Relaxed structures from a DFT study of the reaction O-H* + (O)2Hf(C5H5)(NMe2)* → (O)3Hf(C5H5)* + HNMe2 (later ligand exchange; following O-H* + HfCp(NMe2)3 → O-Hf(C5H5)(NMe2)2* + HNMe2 and then O-H* + O-Hf(C5H5)(NMe2)2* → (O)2Hf(C5H5)(NMe2)* + HNMe2; the grafted Hf is bonded to three O of the surface) on hydroxylated monoclinic HfO2(-111), with 2.3 terminal OH and 2.3 bridging OH per nm²

They can include metastable forms and reference structures, such as a clean host or a free molecule. Learned potentials proposed many of the starting structures, and made any amorphous part.

A slab (C7H21Hf37NO78), relaxed in r2SCAN+rVV10 with the first 45 atoms held:
144
Lattice="11.8704 0 0 -4.9449 11.0328 0 0 0 27.5" pbc="T T F"
H 5.751 0.775 6.004
H 0.148 4.439 6
H 6.411 8.122 6.001
O 6.536 0.742 6.556
O 0.933 4.409 6.553
O 7.196 8.091 6.554
H 7.313 2.317 6.789
H 1.708 5.995 6.787
H -3.897 9.674 6.787
O 7.827 3.063 7.194
O 2.221 6.74 7.193
O -3.384 10.418 7.194
O 10.59 0.437 7.717
O 4.985 4.115 7.717
O -0.62 7.793 7.717
O 4.18 0.523 7.891
O -1.425 4.201 7.891
O 4.84 7.878 7.891
O 1.743 1.992 8.309
Hf 9.5 2.307 8.263
O 8.008 5.67 8.308
Hf 3.895 5.984 8.263
O 2.403 9.348 8.307
Hf -1.71 9.662 8.263
Hf 6.26 0.164 8.485
O 8.253 0.694 8.528
Hf 3.756 2.563 8.468
Hf 0.655 3.841 8.484
O 2.648 4.372 8.528
Hf -1.849 6.241 8.467
Hf 6.92 7.519 8.484
O -2.957 8.05 8.527
Hf 4.416 9.918 8.467
Hf 0.508 0.409 8.787
Hf 6.774 4.087 8.787
Hf 1.168 7.764 8.787
O 5.817 2.116 9.188
O 0.213 5.793 9.187
O 6.478 9.47 9.187
O -0.556 2.245 9.378
O 5.71 5.923 9.378
O 0.104 9.6 9.378
O 8.502 3.201 9.728
O 2.897 6.879 9.728
O -2.708 10.556 9.728
O 3.695 2.76 10.432
O -1.907 6.454 10.441
O 4.367 10.128 10.434
O 6.618 0.152 10.789
O 1.002 3.833 10.79
O 7.282 7.511 10.795
O 0.203 0.294 10.937
O 6.462 3.971 10.932
O 0.87 7.653 10.948
Hf 5.491 1.978 11.295
Hf -0.142 5.677 11.333
Hf 6.163 9.325 11.297
Hf -0.265 2.277 11.535
Hf 5.995 5.962 11.515
Hf 0.4 9.632 11.545
O 4.224 0.415 11.618
O -1.383 4.081 11.615
O 4.877 7.771 11.598
O 9.63 1.68 11.685
Hf 8.517 3.493 11.742
O 4.006 5.357 11.664
O -1.573 9.04 11.691
Hf 2.905 7.167 11.757
Hf -2.699 10.848 11.752
Hf 8.367 0.111 11.986
Hf 2.743 3.796 11.974
Hf -2.813 7.465 12.031
O 1.75 1.799 12.344
O 8.017 5.468 12.324
O 2.451 9.144 12.356
O 7.247 1.96 12.509
O 1.612 5.622 12.542
O -3.962 9.304 12.522
O 4.531 3.003 12.836
O 5.217 10.359 12.848
O -1.07 6.643 12.904
O 5.949 6.218 13.539
O -0.287 2.531 13.594
O 0.429 9.921 13.559
O 8.834 3.56 13.943
O 3.189 7.193 13.935
O -2.424 10.925 13.913
O 2.393 3.651 14.072
O -3.186 7.322 14.124
O 3.097 11.013 14.09
Hf 7.663 5.346 14.445
Hf 1.479 1.674 14.511
Hf 2.139 9.031 14.513
O 5.605 1.404 14.715
O 6.249 8.744 14.731
Hf 7.589 1.931 14.793
Hf 4.48 3.213 14.792
Hf 1.953 5.596 14.796
Hf -3.627 9.289 14.822
Hf 5.154 10.545 14.811
O -0.114 5.086 14.921
O 0.237 0.087 15.033
O 6.485 3.748 14.959
Hf -1.139 6.952 15.017
Hf 5.03 7.123 15.049
O 0.906 7.449 15.043
Hf -0.59 10.85 14.995
Hf -1.252 3.401 15.055
O -1.509 8.988 15.252
O 9.653 1.554 15.436
O 4.048 5.234 15.385
O 3.271 1.676 15.575
O 3.925 9.011 15.591
O 9.227 5.413 15.814
O 6.687 6.331 16.018
O 0.426 2.669 16.117
O 1.079 10.094 16.085
H 0.965 3.417 16.5
H 1.585 10.844 16.489
O 7.283 1.394 16.737
O 1.823 4.861 16.7
O -3.734 8.627 16.716
H 2.683 4.767 17.117
H 8.086 1.323 17.261
Hf 8.263 6.803 17.288
N -1.371 7.049 17.347
H -1.033 4.965 17.619
H 0.172 8.459 17.744
H -1.468 9.129 17.683
H 0.391 5.965 17.851
C -0.686 5.925 18.009
C -0.877 8.273 17.997
H 6.419 4.477 18.446
H 5.414 6.961 18.649
C 6.919 5.332 18.879
C 6.396 6.645 18.972
H -0.871 5.929 19.09
H -0.947 8.188 19.09
H 8.907 4.51 19.442
C 8.233 5.352 19.386
C 7.384 7.475 19.545
H 7.298 8.536 19.724
C 8.527 6.68 19.79
H -2.419 7.023 20.226

A slab (C5H14Hf37O78), relaxed in r2SCAN+rVV10 with the first 45 atoms held:
134
Lattice="11.8704 0 0 -4.9449 11.0328 0 0 0 27.5" pbc="T T F"
H 5.751 0.775 6.004
H 0.148 4.439 6
H 6.411 8.122 6.001
O 6.536 0.742 6.556
O 0.933 4.409 6.553
O 7.196 8.091 6.554
H 7.313 2.317 6.789
H 1.708 5.995 6.787
H -3.897 9.674 6.787
O 7.827 3.063 7.194
O 2.221 6.74 7.193
O -3.384 10.418 7.194
O 10.59 0.437 7.717
O 4.985 4.115 7.717
O -0.62 7.793 7.717
O 4.18 0.523 7.891
O -1.425 4.201 7.891
O 4.84 7.878 7.891
O 1.743 1.992 8.309
Hf 9.5 2.307 8.263
O 8.008 5.67 8.308
Hf 3.895 5.984 8.263
O 2.403 9.348 8.307
Hf -1.71 9.662 8.263
Hf 6.26 0.164 8.485
O 8.253 0.694 8.528
Hf 3.756 2.563 8.468
Hf 0.655 3.841 8.484
O 2.648 4.372 8.528
Hf -1.849 6.241 8.467
Hf 6.92 7.519 8.484
O -2.957 8.05 8.527
Hf 4.416 9.918 8.467
Hf 0.508 0.409 8.787
Hf 6.774 4.087 8.787
Hf 1.168 7.764 8.787
O 5.817 2.116 9.188
O 0.213 5.793 9.187
O 6.478 9.47 9.187
O -0.556 2.245 9.378
O 5.71 5.923 9.378
O 0.104 9.6 9.378
O 8.502 3.201 9.728
O 2.897 6.879 9.728
O -2.708 10.556 9.728
O 3.719 2.788 10.443
O -1.908 6.441 10.421
O 4.357 10.132 10.433
O 6.635 0.195 10.813
O 1.018 3.816 10.792
O 7.26 7.515 10.766
O 0.2 0.306 10.938
O 6.46 3.963 10.942
O 0.858 7.647 10.943
Hf 5.496 1.989 11.302
Hf -0.111 5.652 11.286
Hf 6.149 9.329 11.279
O 4.223 0.42 11.536
Hf 5.975 5.958 11.521
Hf 0.408 9.648 11.544
Hf -0.276 2.271 11.576
O -1.373 4.081 11.569
O 4.868 7.76 11.604
O 9.614 1.686 11.713
Hf 8.536 3.521 11.74
O 4.01 5.337 11.712
O -1.56 9.044 11.706
Hf 2.887 7.174 11.784
Hf -2.686 10.865 11.756
Hf -2.848 7.497 11.94
Hf 8.359 0.098 12.022
Hf 2.742 3.776 12
O 8 5.499 12.294
O 2.421 9.144 12.34
O 1.766 1.798 12.354
O 1.592 5.601 12.536
O -3.971 9.324 12.479
O 7.264 2.006 12.61
O -1.081 6.646 12.824
O 5.197 10.317 12.827
O 4.524 2.899 12.901
O 0.434 10.082 13.541
O -0.277 2.512 13.627
O 5.975 6.223 13.563
O 8.932 3.73 13.903
O 3.181 7.143 13.937
O -2.391 10.901 13.915
O -3.198 7.359 13.998
O 2.389 3.646 14.1
O 3.057 11.003 14.105
Hf 7.696 5.432 14.422
Hf 1.502 1.646 14.512
Hf 2.078 9.105 14.609
Hf 7.687 2.042 14.75
O 6.281 8.676 14.719
Hf 4.508 3.221 14.848
O 6.51 3.834 14.816
Hf 1.917 5.568 14.809
Hf -1.112 6.953 14.776
Hf -3.596 9.308 14.773
Hf 5.163 10.464 14.781
O -0.22 5.055 14.939
O 0.869 7.408 14.898
O 0.251 0.054 15.013
Hf 4.958 7.123 15.036
Hf -0.479 10.814 15.13
O 9.703 1.396 15.187
O 5.776 1.5 15.177
Hf -1.288 3.298 15.184
O -1.516 8.932 15.3
O 4.012 5.211 15.435
O 3.305 1.663 15.565
O 3.936 8.957 15.592
O -2.609 5.897 15.954
O 1.03 9.938 16.042
O 6.58 6.307 16.128
O 0.459 2.633 16.157
O 8.69 3.103 16.44
H 0.953 3.401 16.544
O -3.736 8.719 16.718
O 1.673 5.006 16.753
H 8.267 3.846 16.879
H 2.499 4.954 17.242
Hf 8.08 6.909 17.252
H 9.459 4.502 18.914
H 6.775 4.556 19.012
C 8.848 5.362 19.147
C 7.437 5.39 19.196
C -2.547 6.666 19.44
C 7.037 6.714 19.521
H -1.51 6.97 19.469
H 6.019 7.059 19.636
C 8.205 7.496 19.688
H -3.635 8.551 19.917

A slab (C5H14Hf37O78), relaxed in r2SCAN+rVV10 with the first 45 atoms held:
134
Lattice="11.8704 0 0 -4.9449 11.0328 0 0 0 27.5" pbc="T T F"
H 5.751 0.775 6.004
H 0.148 4.439 6
H 6.411 8.122 6.001
O 6.536 0.742 6.556
O 0.933 4.409 6.553
O 7.196 8.091 6.554
H 7.313 2.317 6.789
H 1.708 5.995 6.787
H -3.897 9.674 6.787
O 7.827 3.063 7.194
O 2.221 6.74 7.193
O -3.384 10.418 7.194
O 10.59 0.437 7.717
O 4.985 4.115 7.717
O -0.62 7.793 7.717
O 4.18 0.523 7.891
O -1.425 4.201 7.891
O 4.84 7.878 7.891
O 1.743 1.992 8.309
Hf 9.5 2.307 8.263
O 8.008 5.67 8.308
Hf 3.895 5.984 8.263
O 2.403 9.348 8.307
Hf -1.71 9.662 8.263
Hf 6.26 0.164 8.485
O 8.253 0.694 8.528
Hf 3.756 2.563 8.468
Hf 0.655 3.841 8.484
O 2.648 4.372 8.528
Hf -1.849 6.241 8.467
Hf 6.92 7.519 8.484
O -2.957 8.05 8.527
Hf 4.416 9.918 8.467
Hf 0.508 0.409 8.787
Hf 6.774 4.087 8.787
Hf 1.168 7.764 8.787
O 5.817 2.116 9.188
O 0.213 5.793 9.187
O 6.478 9.47 9.187
O -0.556 2.245 9.378
O 5.71 5.923 9.378
O 0.104 9.6 9.378
O 8.502 3.201 9.728
O 2.897 6.879 9.728
O -2.708 10.556 9.728
O 3.703 2.774 10.433
O -1.906 6.436 10.437
O 4.366 10.141 10.427
O 6.62 0.177 10.791
O 1.018 3.848 10.794
O 7.27 7.494 10.791
O 0.196 0.293 10.932
O 6.463 3.979 10.936
O 0.858 7.641 10.949
Hf 5.498 1.986 11.288
Hf -0.117 5.658 11.298
Hf 6.154 9.324 11.288
Hf -0.248 2.271 11.528
Hf 0.391 9.643 11.535
O 4.221 0.409 11.587
O -1.372 4.084 11.592
Hf 5.965 5.955 11.577
O 4.873 7.763 11.572
O 9.646 1.697 11.717
O 3.991 5.35 11.686
Hf 2.906 7.179 11.74
O -1.576 9.016 11.699
Hf 8.531 3.518 11.759
Hf -2.7 10.85 11.768
Hf 8.371 0.135 11.976
Hf 2.741 3.77 12.013
Hf -2.86 7.471 11.979
O 1.77 1.784 12.326
O 2.436 9.169 12.308
O 7.989 5.468 12.359
O 7.269 2.004 12.521
O -3.986 9.301 12.505
O 1.61 5.631 12.589
O 4.523 2.963 12.834
O 5.204 10.328 12.832
O -1.092 6.588 12.876
O 0.409 9.941 13.545
O -0.241 2.565 13.561
O 5.938 6.224 13.626
O 3.228 7.245 13.851
O -2.4 10.848 13.926
O 8.036 0.003 14.053
O 2.353 3.629 14.102
O 8.877 3.688 14.07
O -3.202 7.337 14.05
Hf 7.627 5.39 14.485
Hf 2.148 9.078 14.451
Hf 1.484 1.674 14.582
O 5.65 1.355 14.736
Hf 7.625 1.958 14.809
Hf 4.495 3.144 14.787
Hf 2.026 5.679 14.758
Hf -1.108 6.953 14.819
O 0.876 7.495 14.813
O 6.211 8.686 14.827
Hf -3.655 9.257 14.822
Hf 5.162 10.531 14.791
O 0.235 0.026 14.969
O 6.497 3.749 14.989
Hf -0.589 10.816 15.028
Hf -1.07 3.292 15.14
O 4.043 5.1 15.171
O -0.039 5.154 15.167
Hf 4.843 7.117 15.203
O 9.667 1.53 15.402
O -1.497 8.909 15.356
O 3.309 1.608 15.586
O 3.89 9.087 15.577
O 9.251 5.814 15.986
O 0.456 2.533 16.054
O 1.092 10.031 16.096
O 6.537 6.291 16.18
O 2.945 6.718 16.453
H 1.605 10.78 16.487
O 7.335 1.378 16.744
O -3.719 8.639 16.756
H 2.504 7.476 16.854
H 8.149 1.277 17.244
Hf 8.065 6.823 17.294
H 7.52 4.085 18.843
H -1.85 5.041 19.107
C 7.793 5.09 19.136
C 9.107 5.597 19.263
H 5.812 6.078 19.379
C 6.89 6.146 19.409
C -2.852 6.966 19.621
C 7.647 7.304 19.717
H -2.022 7.638 19.784
H 7.252 8.28 19.956

A slab (C5H14Hf37O78), relaxed in r2SCAN+rVV10 with the first 45 atoms held:
134
Lattice="11.8704 0 0 -4.9449 11.0328 0 0 0 27.5" pbc="T T F"
H 5.751 0.775 6.004
H 0.148 4.439 6
H 6.411 8.122 6.001
O 6.536 0.742 6.556
O 0.933 4.409 6.553
O 7.196 8.091 6.554
H 7.313 2.317 6.789
H 1.708 5.995 6.787
H -3.897 9.674 6.787
O 7.827 3.063 7.194
O 2.221 6.74 7.193
O -3.384 10.418 7.194
O 10.59 0.437 7.717
O 4.985 4.115 7.717
O -0.62 7.793 7.717
O 4.18 0.523 7.891
O -1.425 4.201 7.891
O 4.84 7.878 7.891
O 1.743 1.992 8.309
Hf 9.5 2.307 8.263
O 8.008 5.67 8.308
Hf 3.895 5.984 8.263
O 2.403 9.348 8.307
Hf -1.71 9.662 8.263
Hf 6.26 0.164 8.485
O 8.253 0.694 8.528
Hf 3.756 2.563 8.468
Hf 0.655 3.841 8.484
O 2.648 4.372 8.528
Hf -1.849 6.241 8.467
Hf 6.92 7.519 8.484
O -2.957 8.05 8.527
Hf 4.416 9.918 8.467
Hf 0.508 0.409 8.787
Hf 6.774 4.087 8.787
Hf 1.168 7.764 8.787
O 5.817 2.116 9.188
O 0.213 5.793 9.187
O 6.478 9.47 9.187
O -0.556 2.245 9.378
O 5.71 5.923 9.378
O 0.104 9.6 9.378
O 8.502 3.201 9.728
O 2.897 6.879 9.728
O -2.708 10.556 9.728
O 3.703 2.773 10.433
O -1.906 6.436 10.437
O 4.366 10.14 10.427
O 6.62 0.177 10.791
O 1.017 3.849 10.794
O 7.269 7.494 10.792
O 0.196 0.292 10.933
O 6.463 3.979 10.936
O 0.858 7.641 10.949
Hf 5.498 1.986 11.288
Hf -0.117 5.657 11.298
Hf 6.154 9.324 11.288
Hf -0.249 2.271 11.528
Hf 0.391 9.643 11.534
O 4.221 0.409 11.587
O -1.372 4.084 11.592
Hf 5.965 5.955 11.578
O 4.873 7.763 11.573
O 9.646 1.697 11.717
O 3.991 5.35 11.686
Hf 2.906 7.179 11.74
O -1.577 9.016 11.699
Hf 8.53 3.518 11.759
Hf -2.701 10.85 11.767
Hf 8.371 0.135 11.976
Hf 2.741 3.77 12.012
Hf -2.86 7.471 11.979
O 1.77 1.785 12.326
O 2.437 9.168 12.308
O 7.989 5.468 12.36
O 7.269 2.004 12.521
O -3.986 9.301 12.505
O 1.61 5.631 12.589
O 4.524 2.964 12.834
O 5.204 10.328 12.832
O -1.092 6.588 12.876
O 0.408 9.94 13.545
O -0.242 2.564 13.561
O 5.939 6.224 13.627
O 3.228 7.244 13.851
O -2.401 10.848 13.925
O 8.037 0.003 14.053
O 2.353 3.629 14.102
O 8.877 3.688 14.07
O -3.202 7.336 14.051
Hf 7.627 5.39 14.487
Hf 2.147 9.077 14.451
Hf 1.484 1.675 14.582
O 5.649 1.355 14.732
Hf 7.624 1.957 14.808
Hf 4.495 3.143 14.787
Hf 2.026 5.678 14.757
Hf -1.108 6.952 14.819
O 0.876 7.494 14.813
O 6.21 8.686 14.824
Hf -3.656 9.258 14.819
Hf 5.162 10.531 14.791
O 0.234 0.026 14.968
O 6.497 3.748 14.992
Hf -0.589 10.816 15.027
Hf -1.07 3.292 15.14
O 4.043 5.099 15.173
O -0.039 5.154 15.166
Hf 4.842 7.117 15.204
O 9.666 1.531 15.403
O -1.498 8.909 15.356
O 3.309 1.607 15.586
O 3.89 9.087 15.577
O 9.251 5.815 15.988
O 0.456 2.533 16.054
O 1.091 10.03 16.095
O 6.536 6.291 16.185
O 2.943 6.717 16.453
H 1.604 10.781 16.485
O 7.329 1.367 16.739
O -3.722 8.642 16.753
H 2.502 7.475 16.853
H 8.139 1.272 17.248
Hf 8.067 6.827 17.295
H 9.083 4.252 18.928
H 6.45 4.747 19.071
C 8.627 5.2 19.177
C 7.242 5.458 19.258
C -2.553 6.407 19.455
H -1.48 6.536 19.468
C 7.072 6.827 19.591
H 6.128 7.336 19.721
C 8.356 7.41 19.724
H -3.308 8.445 19.951

A slab (C5H14Hf37O78), relaxed in r2SCAN+rVV10 with the first 45 atoms held:
134
Lattice="11.8704 0 0 -4.9449 11.0328 0 0 0 27.5" pbc="T T F"
H 5.751 0.775 6.004
H 0.148 4.439 6
H 6.411 8.122 6.001
O 6.536 0.742 6.556
O 0.933 4.409 6.553
O 7.196 8.091 6.554
H 7.313 2.317 6.789
H 1.708 5.995 6.787
H -3.897 9.674 6.787
O 7.827 3.063 7.194
O 2.221 6.74 7.193
O -3.384 10.418 7.194
O 10.59 0.437 7.717
O 4.985 4.115 7.717
O -0.62 7.793 7.717
O 4.18 0.523 7.891
O -1.425 4.201 7.891
O 4.84 7.878 7.891
O 1.743 1.992 8.309
Hf 9.5 2.307 8.263
O 8.008 5.67 8.308
Hf 3.895 5.984 8.263
O 2.403 9.348 8.307
Hf -1.71 9.662 8.263
Hf 6.26 0.164 8.485
O 8.253 0.694 8.528
Hf 3.756 2.563 8.468
Hf 0.655 3.841 8.484
O 2.648 4.372 8.528
Hf -1.849 6.241 8.467
Hf 6.92 7.519 8.484
O -2.957 8.05 8.527
Hf 4.416 9.918 8.467
Hf 0.508 0.409 8.787
Hf 6.774 4.087 8.787
Hf 1.168 7.764 8.787
O 5.817 2.116 9.188
O 0.213 5.793 9.187
O 6.478 9.47 9.187
O -0.556 2.245 9.378
O 5.71 5.923 9.378
O 0.104 9.6 9.378
O 8.502 3.201 9.728
O 2.897 6.879 9.728
O -2.708 10.556 9.728
O 3.719 2.789 10.443
O -1.908 6.441 10.421
O 4.357 10.132 10.433
O 6.635 0.195 10.813
O 1.018 3.816 10.792
O 7.26 7.515 10.766
O 0.2 0.306 10.939
O 6.46 3.963 10.942
O 0.858 7.647 10.943
Hf 5.496 1.989 11.302
Hf -0.111 5.652 11.286
Hf 6.149 9.329 11.279
O 4.223 0.42 11.535
Hf 5.975 5.958 11.521
Hf 0.408 9.648 11.544
Hf -0.275 2.271 11.576
O -1.373 4.081 11.569
O 4.868 7.76 11.604
O 9.614 1.686 11.713
Hf 8.536 3.521 11.74
O 4.01 5.337 11.712
O -1.56 9.044 11.706
Hf 2.887 7.174 11.784
Hf -2.686 10.865 11.757
Hf -2.848 7.497 11.94
Hf 8.359 0.098 12.021
Hf 2.742 3.776 12
O 7.999 5.499 12.294
O 2.421 9.144 12.34
O 1.766 1.798 12.354
O 1.592 5.601 12.536
O -3.972 9.324 12.479
O 7.264 2.007 12.611
O -1.081 6.645 12.824
O 5.197 10.317 12.827
O 4.524 2.9 12.901
O 0.435 10.083 13.54
O -0.277 2.511 13.627
O 5.975 6.223 13.563
O 8.932 3.73 13.903
O 3.18 7.143 13.936
O -2.391 10.901 13.916
O -3.198 7.359 13.998
O 2.389 3.646 14.1
O 3.057 11.004 14.104
Hf 7.696 5.432 14.422
Hf 1.502 1.646 14.512
Hf 2.077 9.105 14.608
Hf 7.688 2.043 14.749
O 6.282 8.676 14.722
Hf 4.508 3.222 14.848
O 6.511 3.834 14.816
Hf 1.916 5.568 14.809
Hf -1.112 6.953 14.776
Hf -3.595 9.308 14.774
Hf 5.164 10.464 14.781
O -0.22 5.056 14.941
O 0.868 7.408 14.897
O 0.252 0.054 15.015
Hf 4.957 7.122 15.036
Hf -0.479 10.815 15.129
O 9.703 1.395 15.187
O 5.777 1.5 15.177
Hf -1.288 3.298 15.184
O -1.515 8.933 15.297
O 4.012 5.211 15.436
O 3.305 1.663 15.565
O 3.935 8.958 15.589
O -2.61 5.897 15.953
O 1.03 9.938 16.042
O 6.579 6.306 16.127
O 0.459 2.633 16.158
O 8.697 3.106 16.44
H 0.954 3.401 16.545
O -3.732 8.715 16.721
O 1.674 5.006 16.754
H 8.281 3.852 16.882
H 2.5 4.956 17.242
Hf 8.078 6.905 17.253
H 7.031 4.363 18.942
H 9.699 4.675 18.931
C 7.567 5.277 19.156
C 8.97 5.44 19.155
C 6.981 6.527 19.481
C -2.616 6.79 19.483
H 5.922 6.728 19.566
H -1.632 7.232 19.554
C 8.025 7.458 19.699
H 7.906 8.502 19.947

A slab (C5H14Hf37O78), relaxed in r2SCAN+rVV10 with the first 45 atoms held:
134
Lattice="11.8704 0 0 -4.9449 11.0328 0 0 0 27.5" pbc="T T F"
H 5.751 0.775 6.004
H 0.148 4.439 6
H 6.411 8.122 6.001
O 6.536 0.742 6.556
O 0.933 4.409 6.553
O 7.196 8.091 6.554
H 7.313 2.317 6.789
H 1.708 5.995 6.787
H -3.897 9.674 6.787
O 7.827 3.063 7.194
O 2.221 6.74 7.193
O -3.384 10.418 7.194
O 10.59 0.437 7.717
O 4.985 4.115 7.717
O -0.62 7.793 7.717
O 4.18 0.523 7.891
O -1.425 4.201 7.891
O 4.84 7.878 7.891
O 1.743 1.992 8.309
Hf 9.5 2.307 8.263
O 8.008 5.67 8.308
Hf 3.895 5.984 8.263
O 2.403 9.348 8.307
Hf -1.71 9.662 8.263
Hf 6.26 0.164 8.485
O 8.253 0.694 8.528
Hf 3.756 2.563 8.468
Hf 0.655 3.841 8.484
O 2.648 4.372 8.528
Hf -1.849 6.241 8.467
Hf 6.92 7.519 8.484
O -2.957 8.05 8.527
Hf 4.416 9.918 8.467
Hf 0.508 0.409 8.787
Hf 6.774 4.087 8.787
Hf 1.168 7.764 8.787
O 5.817 2.116 9.188
O 0.213 5.793 9.187
O 6.478 9.47 9.187
O -0.556 2.245 9.378
O 5.71 5.923 9.378
O 0.104 9.6 9.378
O 8.502 3.201 9.728
O 2.897 6.879 9.728
O -2.708 10.556 9.728
O 3.719 2.789 10.443
O -1.908 6.441 10.421
O 4.357 10.132 10.433
O 6.635 0.195 10.813
O 1.018 3.816 10.792
O 7.26 7.515 10.766
O 0.2 0.306 10.939
O 6.46 3.963 10.942
O 0.858 7.647 10.943
Hf 5.496 1.989 11.302
Hf -0.111 5.652 11.286
Hf 6.149 9.329 11.278
O 4.223 0.42 11.536
Hf 5.975 5.958 11.521
Hf 0.408 9.648 11.544
Hf -0.275 2.271 11.577
O -1.372 4.081 11.57
O 4.868 7.76 11.604
O 9.614 1.686 11.713
Hf 8.536 3.522 11.74
O 4.01 5.337 11.712
O -1.56 9.044 11.706
Hf 2.887 7.174 11.784
Hf -2.686 10.865 11.757
Hf -2.848 7.498 11.94
Hf 8.358 0.098 12.022
Hf 2.742 3.776 12
O 8 5.499 12.294
O 2.421 9.144 12.34
O 1.766 1.798 12.354
O 1.592 5.601 12.536
O -3.972 9.324 12.479
O 7.264 2.006 12.61
O -1.081 6.646 12.824
O 5.197 10.317 12.827
O 4.524 2.9 12.901
O 0.434 10.083 13.54
O -0.277 2.512 13.627
O 5.975 6.223 13.563
O 8.932 3.729 13.903
O 3.181 7.143 13.936
O -2.391 10.901 13.916
O -3.198 7.359 13.998
O 2.389 3.646 14.1
O 3.057 11.004 14.105
Hf 7.696 5.432 14.422
Hf 1.501 1.647 14.513
Hf 2.077 9.105 14.608
Hf 7.687 2.042 14.749
O 6.282 8.676 14.721
Hf 4.508 3.221 14.847
O 6.51 3.834 14.815
Hf 1.917 5.568 14.81
Hf -1.112 6.953 14.776
Hf -3.595 9.308 14.775
Hf 5.163 10.464 14.781
O -0.221 5.055 14.94
O 0.869 7.408 14.897
O 0.252 0.054 15.014
Hf 4.958 7.123 15.036
Hf -0.48 10.815 15.129
O 9.703 1.396 15.187
O 5.776 1.5 15.177
Hf -1.289 3.299 15.184
O -1.515 8.932 15.299
O 4.012 5.211 15.436
O 3.305 1.663 15.565
O 3.936 8.958 15.59
O -2.61 5.897 15.953
O 1.03 9.938 16.042
O 6.58 6.307 16.126
O 0.458 2.633 16.158
O 8.692 3.104 16.44
H 0.953 3.401 16.545
O -3.733 8.717 16.721
O 1.674 5.007 16.753
H 8.272 3.847 16.884
H 2.5 4.956 17.241
Hf 8.078 6.906 17.253
H 9.528 4.548 18.916
H 6.841 4.481 18.968
C 8.874 5.377 19.147
C 7.462 5.342 19.172
C 6.997 6.642 19.501
C -2.586 6.698 19.462
H -1.564 7.049 19.515
H 5.963 6.939 19.601
C 8.126 7.474 19.697
H -3.766 8.525 19.941
